Relaxed structures: PtTeS on HfSeS

In the stack, the two sheets are strained by up to about 3% to share a cell.

The stack (Hf7Pt7S14Se7Te7), relaxed in r2SCAN+rVV10:
42
Lattice="9.8493 0 0 4.9247 8.5297 0 0 0 22.9251" pbc="T T F"
Se 2.11 0.405 7.013
Se 8.443 1.624 7.014
Se 4.925 2.843 7.015
Se 11.257 4.061 7.014
Se 7.737 5.28 7.014
Se 4.222 6.5 7.013
Se 10.553 7.718 7.014
Hf 0 0 8.611
Hf 6.332 1.219 8.611
Hf 2.814 2.436 8.609
Hf 9.144 3.655 8.608
Hf 5.628 4.875 8.61
Hf 11.961 6.093 8.608
Hf 8.442 7.312 8.609
S 4.218 0.813 9.981
S 10.558 2.029 9.975
S 7.037 3.245 9.979
S 3.52 4.474 9.975
S 9.847 5.685 9.964
S 6.329 6.904 9.983
S 12.662 8.126 9.979
S 5.94 0.985 13.252
S 9.447 2.201 13.256
S 3.124 3.412 13.257
S 6.64 4.642 13.253
S 10.163 5.86 13.267
S 13.68 7.069 13.253
S 7.346 8.297 13.251
Pt 0.309 0.17 14.475
Pt 3.828 1.388 14.478
Pt 7.344 2.607 14.478
Pt 10.863 3.824 14.479
Pt 4.532 5.045 14.477
Pt 8.047 6.264 14.478
Pt 11.568 7.483 14.478
Te 8.05 0.578 15.945
Te 1.717 1.793 15.945
Te 5.234 3.013 15.948
Te 8.752 4.232 15.945
Te 12.27 5.45 15.945
Te 5.937 6.669 15.944
Te 9.456 7.887 15.946
